Relaxed structures: P31c Si3N4(10-10) on Pna21 ZnGeN2(010)

2 cells of Si3N4(10-10) on 3 of ZnGeN2(010), with [0001] along [100]; the film is strained by +0.4% and −3.1% in the plane and +0.9% along its normal. The learned potential PET-MAD placed the film on the substrate, for up to three pairs of terminations. DFT then relaxed up to 6 Å on each side of the interface, with the rest of the substrate held and the rest of the film rigid, and the same atoms of each slab alone.

The interface (Ge36N168Si72Zn36), relaxed in r2SCAN+rVV10:
312
Lattice="0 5.4392 0 -15.5458 0 0 0 0 51.84" pbc="T T F"
N -14.841 3.039 6.629
N -9.659 3.039 6.629
N -4.477 3.039 6.629
Zn -10.479 4.74 6.948
Zn -5.297 4.74 6.948
Zn -0.115 4.74 6.948
N -12.385 4.91 6.882
N -7.203 4.91 6.882
N -2.021 4.91 6.882
Ge -13.172 3.295 7.038
Ge -7.99 3.295 7.038
Ge -2.808 3.295 7.038
N -12.376 2.18 8.253
Zn -10.367 2.222 8.309
N -7.195 2.18 8.253
Zn -5.185 2.222 8.309
N -2.013 2.18 8.253
Zn -0.003 2.222 8.309
Ge -12.966 0.425 8.358
Ge -7.784 0.425 8.358
Ge -2.602 0.425 8.358
N -14.823 0.347 8.464
N -9.641 0.347 8.464
N -4.459 0.347 8.464
N -12.231 5.092 9.887
N -7.049 5.092 9.887
N -1.867 5.092 9.887
Zn -12.961 3.19 10.016
Zn -7.779 3.19 10.016
Zn -2.597 3.19 10.016
Ge -10.369 5.018 9.994
Ge -5.187 5.018 9.994
Ge -0.005 5.018 9.994
N -14.995 3.241 10.068
N -9.813 3.241 10.068
N -4.631 3.241 10.068
N -14.985 0.53 11.486
N -9.803 0.53 11.486
N -4.621 0.53 11.486
Zn -12.951 0.453 11.59
Zn -7.769 0.453 11.59
Zn -2.587 0.453 11.59
Ge -10.364 2.301 11.583
Ge -5.182 2.301 11.583
Ge 0 2.301 11.583
N -12.224 2.36 11.678
N -7.042 2.36 11.678
N -1.86 2.36 11.678
N -14.815 3.08 13.096
N -9.633 3.08 13.096
N -4.451 3.08 13.096
Ge -12.955 3.138 13.191
Ge -7.773 3.138 13.191
Ge -2.591 3.138 13.191
Zn -15.542 4.986 13.184
Zn -10.36 4.986 13.184
Zn -5.178 4.986 13.184
N -12.394 4.909 13.287
N -7.212 4.909 13.287
N -2.03 4.909 13.287
N -12.394 2.189 14.696
N -7.212 2.189 14.696
N -2.03 2.189 14.696
Ge -12.955 0.418 14.793
Ge -7.773 0.418 14.793
Ge -2.591 0.418 14.793
Zn -15.542 2.267 14.8
Zn -10.36 2.267 14.8
Zn -5.178 2.267 14.8
N -14.815 0.36 14.888
N -9.633 0.36 14.888
N -4.451 0.36 14.888
N -12.224 5.079 16.305
N -7.042 5.079 16.305
N -1.86 5.079 16.305
Zn -12.951 3.172 16.393
Zn -7.769 3.172 16.393
Zn -2.587 3.172 16.393
Ge -10.364 5.021 16.401
Ge -5.182 5.021 16.401
Ge 0 5.021 16.401
N -14.985 3.25 16.497
N -9.803 3.25 16.497
N -4.621 3.25 16.497
N -14.985 0.53 17.906
N -9.803 0.53 17.906
N -4.621 0.53 17.906
Zn -12.951 0.453 18.01
Zn -7.769 0.453 18.01
Zn -2.587 0.453 18.01
Ge -10.364 2.301 18.002
Ge -5.182 2.301 18.002
Ge 0 2.301 18.002
N -12.224 2.36 18.098
N -7.042 2.36 18.098
N -1.86 2.36 18.098
N -14.815 3.08 19.515
N -9.633 3.08 19.515
N -4.451 3.08 19.515
Ge -12.952 3.116 19.622
Ge -7.774 3.147 19.591
Ge -2.597 3.142 19.6
Zn -15.536 4.979 19.603
Zn -10.367 4.987 19.63
Zn -5.163 4.99 19.61
N -12.391 4.89 19.728
N -7.212 4.913 19.654
N -2.024 4.909 19.698
Ge -7.76 0.437 21.125
N -12.348 2.152 21.099
N -7.233 2.223 21.108
N -2.036 2.181 21.076
Zn -0.039 2.201 21.118
Ge -12.929 0.392 21.243
Ge -2.607 0.423 21.201
N -14.792 0.351 21.324
N -4.457 0.397 21.286
Zn -10.336 2.268 21.306
Zn -5.16 2.32 21.299
N -9.624 0.334 21.38
N -6.973 5.066 22.578
N -14.915 3.214 22.682
Ge -0.067 4.917 22.727
N -1.897 5.057 22.704
Zn -12.901 3.106 22.822
Zn -2.588 3.169 22.813
Zn -7.838 3.293 22.789
N -12.196 5.027 22.777
Ge -10.338 5.024 22.942
Ge -5.108 5.097 22.87
N -4.554 3.338 23.012
N -9.847 3.267 23.214
Zn -7.605 0.841 23.861
N -1.754 2.163 24.205
Ge -15.52 2.278 24.159
N -15.121 0.314 24.336
N -4.644 0.625 24.338
N -9.558 0.662 24.346
N -6.943 2.521 24.308
Zn -13.104 0.353 24.409
N -12.353 2.1 24.404
Zn -2.726 0.5 24.532
Ge -5.098 2.383 24.548
Ge -10.604 2.282 24.723
Si -0.351 0.106 25.94
Si -8.953 0.15 25.913
Si -7.189 2.788 25.978
Si -14.549 2.824 26.177
N -8.309 4.039 26.217
N -5.508 2.96 26.335
N -2.105 0.054 26.49
N -0.199 3.981 26.514
N -7.85 1.285 26.584
N -10.445 2.438 26.641
N -13.083 3.412 26.7
N -15.151 1.33 26.806
N -10.389 5.248 26.812
N -2.848 2.709 26.851
Si -1.773 3.899 27.213
Si -9.662 3.783 27.288
Si -2.687 1.258 27.664
Si -10.618 1.155 27.792
Si -4.999 2.751 28.003
Si -7.644 1.185 28.315
Si -12.88 2.904 28.316
N -4.274 1.199 28.405
Si -15.335 1.26 28.503
N -12.114 1.361 28.579
N -6.702 2.581 28.683
N -9.271 1.165 28.937
N -1.45 1.214 28.935
N -9.218 3.824 28.948
N -1.468 3.949 28.937
N -6.771 5.29 28.895
N -14.468 2.633 29.008
N -14.521 5.326 29.043
N -4.312 3.98 29.08
N -12.02 4.088 29.223
Si -5.119 0.058 29.4
Si -12.883 0.127 29.508
Si -15.39 3.95 29.549
Si -7.544 3.862 29.461
Si -2.828 3.887 29.991
Si -10.531 3.905 30.065
Si -9.538 1.182 30.634
Si -1.785 1.181 30.624
N -2.746 5.27 31.021
N -5.341 0.383 31.116
N -10.467 2.552 31.084
N -2.708 2.561 31.067
N -10.469 5.276 31.083
N -13.11 0.431 31.184
N -7.507 4.001 31.205
N -15.332 4.037 31.264
N -8.081 1.305 31.546
N -0.308 1.305 31.546
Si -14.681 0.083 31.824
Si -6.908 0.083 31.824
Si -11.772 0.082 32.187
Si -3.999 0.082 32.187
Si -7.884 2.804 32.391
Si -0.111 2.804 32.391
Si -10.796 2.801 32.756
Si -3.023 2.801 32.756
N -11.969 4.023 33.033
N -4.196 4.023 33.033
N -11.422 1.3 33.346
N -3.65 1.3 33.346
N -9.233 3.139 33.414
N -1.46 3.139 33.414
N -14.38 2.564 33.539
N -6.608 2.564 33.539
N -14.342 5.284 33.51
N -6.569 5.284 33.51
Si -13.422 3.905 33.963
Si -5.649 3.905 33.963
Si -14.456 1.184 34.558
Si -6.683 1.184 34.558
Si -11.505 1.177 35.071
Si -3.732 1.177 35.071
Si -9.033 2.806 35.099
Si -1.26 2.806 35.099
N -8.209 1.306 35.358
N -0.437 1.306 35.358
N -10.66 2.562 35.64
N -2.887 2.562 35.64
N -13.128 1.179 35.673
N -5.355 1.179 35.673
N -13.13 3.899 35.672
N -5.357 3.899 35.672
N -10.66 5.282 35.705
N -2.887 5.282 35.705
N -8.209 4.024 35.985
N -0.436 4.024 35.985
Si -9.032 0.085 36.242
Si -1.259 0.085 36.242
Si -11.507 3.896 36.272
Si -3.734 3.896 36.272
Si -14.456 3.901 36.787
Si -6.683 3.901 36.787
Si -13.421 1.184 37.381
Si -5.648 1.184 37.381
N -14.342 2.562 37.835
N -6.569 2.562 37.835
N -14.38 5.282 37.807
N -6.607 5.282 37.807
N -9.234 0.418 37.926
N -1.461 0.418 37.926
N -11.424 4.023 37.996
N -3.651 4.023 37.996
N -11.967 1.305 38.31
N -4.194 1.305 38.31
Si -10.795 0.083 38.589
Si -3.022 0.083 38.589
Si -7.886 0.082 38.951
Si -0.113 0.082 38.951
Si -11.77 2.804 39.155
Si -3.997 2.804 39.155
Si -14.682 2.801 39.52
Si -6.909 2.801 39.52
N -8.083 4.023 39.797
N -0.31 4.023 39.797
N -15.309 1.3 40.11
N -7.536 1.3 40.11
N -10.484 2.562 40.249
N -2.711 2.562 40.249
N -13.119 3.139 40.178
N -5.346 3.139 40.178
N -10.48 5.293 40.265
N -2.707 5.293 40.265
Si -9.561 3.912 40.686
Si -1.788 3.912 40.686
Si -10.58 1.212 41.297
Si -2.808 1.212 41.297
Si -15.401 1.226 41.825
Si -7.628 1.226 41.825
Si -12.903 2.844 41.907
Si -5.13 2.844 41.907
N -12.02 1.372 42.227
N -4.247 1.372 42.227
N -14.567 2.631 42.345
N -6.794 2.631 42.345
N -9.254 1.234 42.379
N -1.481 1.234 42.379
N -9.285 3.901 42.369
N -1.512 3.901 42.369
N -14.685 5.428 42.723
N -6.912 5.428 42.723
Si -15.44 3.947 42.891
Si -7.667 3.947 42.891
N -12.137 4.033 42.865
N -4.364 4.033 42.865
Si -10.575 3.9 43.534
Si -2.802 3.9 43.534
Si -12.271 0.25 43.582
Si -4.499 0.25 43.582
Si -9.651 1.151 44.059
Si -1.878 1.151 44.059
N -10.694 5.376 44.336
N -2.921 5.376 44.336
Si -14.648 0.265 44.533
Si -6.876 0.265 44.533
N -10.118 2.718 44.691
N -2.345 2.718 44.691
N -15.358 4.082 44.696
N -7.585 4.082 44.696
N -13.165 0.747 44.879
N -5.392 0.747 44.879
N -8.194 1.229 45.048
N -0.421 1.229 45.048
Si -8.52 2.857 45.224
Si -0.747 2.857 45.224
